Relaxed structures: Fm-3m Al(110) on C2/c SrAl4O7(001)

11 cells of Al(110) on 2 of SrAl4O7(001), with [3-3-2] along [010]; the film is strained by −1.4% and −3.4% in the plane and +2.6% along its normal. The learned potential PET-MAD placed the film on the substrate, for up to three pairs of terminations. DFT then relaxed up to 6 Å on each side of the interface, with the rest of the substrate held and the rest of the film rigid, and the same atoms of each slab alone.

The strained slab of Fm-3m Al(110) alone (Al99), relaxed in r2SCAN+rVV10:
99
Lattice="-5.1318 7.4076 0 -10.6926 -7.4076 0 0 0 25.6" pbc="T T F"
Al -7.511 -3.718 7.075
Al -9.883 -2.371 7.075
Al -3.156 -1.697 7.075
Al -12.254 -1.024 7.075
Al -5.528 -0.35 7.075
Al -14.626 0.323 7.075
Al -7.899 0.997 7.075
Al -1.173 1.67 7.075
Al -10.271 2.343 7.075
Al -3.545 3.016 7.075
Al -5.917 4.363 7.075
Al -9.689 -4.727 8.447
Al -12.061 -3.38 8.447
Al -5.334 -2.707 8.447
Al -7.706 -1.36 8.446
Al -10.078 -0.013 8.447
Al -3.351 0.66 8.447
Al -12.449 1.334 8.447
Al -5.723 2.007 8.447
Al -8.095 3.354 8.447
Al -3.74 5.374 8.446
Al -6.111 6.721 8.447
Al -7.513 -3.716 9.901
Al -9.885 -2.369 9.901
Al -3.159 -1.696 9.901
Al -12.257 -1.022 9.901
Al -5.53 -0.349 9.901
Al -14.628 0.324 9.901
Al -7.902 0.998 9.901
Al -1.175 1.671 9.901
Al -10.273 2.345 9.901
Al -3.547 3.018 9.901
Al -5.919 4.365 9.901
Al -9.693 -4.725 11.343
Al -12.064 -3.378 11.343
Al -5.338 -2.705 11.343
Al -7.709 -1.358 11.343
Al -10.081 -0.011 11.343
Al -3.355 0.662 11.343
Al -12.453 1.335 11.343
Al -5.726 2.009 11.343
Al -8.098 3.356 11.343
Al -3.743 5.376 11.343
Al -6.115 6.723 11.343
Al -7.518 -3.714 12.797
Al -9.889 -2.367 12.797
Al -3.163 -1.694 12.797
Al -12.261 -1.02 12.797
Al -5.534 -0.347 12.797
Al -14.632 0.327 12.797
Al -7.906 1 12.797
Al -1.18 1.673 12.797
Al -10.278 2.347 12.797
Al -3.551 3.02 12.797
Al -5.923 4.367 12.797
Al -9.692 -4.726 14.26
Al -12.064 -3.379 14.26
Al -5.337 -2.706 14.26
Al -7.709 -1.359 14.26
Al -10.081 -0.012 14.26
Al -3.354 0.661 14.26
Al -12.452 1.335 14.26
Al -5.726 2.008 14.26
Al -8.098 3.355 14.26
Al -3.743 5.375 14.26
Al -6.115 6.722 14.26
Al -7.511 -3.715 15.672
Al -9.883 -2.368 15.672
Al -3.157 -1.694 15.672
Al -12.255 -1.021 15.672
Al -5.528 -0.348 15.672
Al -14.626 0.326 15.672
Al -7.9 0.999 15.672
Al -1.173 1.673 15.672
Al -10.271 2.346 15.672
Al -3.545 3.019 15.672
Al -5.917 4.366 15.672
Al -9.687 -4.726 17.148
Al -12.059 -3.38 17.148
Al -5.332 -2.706 17.148
Al -7.704 -1.359 17.148
Al -10.076 -0.013 17.148
Al -3.349 0.661 17.148
Al -12.447 1.334 17.148
Al -5.721 2.008 17.148
Al -8.092 3.355 17.148
Al -3.738 5.375 17.148
Al -6.109 6.722 17.148
Al -7.508 -3.715 18.532
Al -9.88 -2.368 18.532
Al -3.153 -1.695 18.532
Al -12.251 -1.022 18.532
Al -5.525 -0.348 18.532
Al -14.623 0.325 18.532
Al -7.896 0.999 18.532
Al -1.17 1.672 18.532
Al -10.268 2.345 18.532
Al -3.542 3.019 18.532
Al -5.913 4.366 18.532
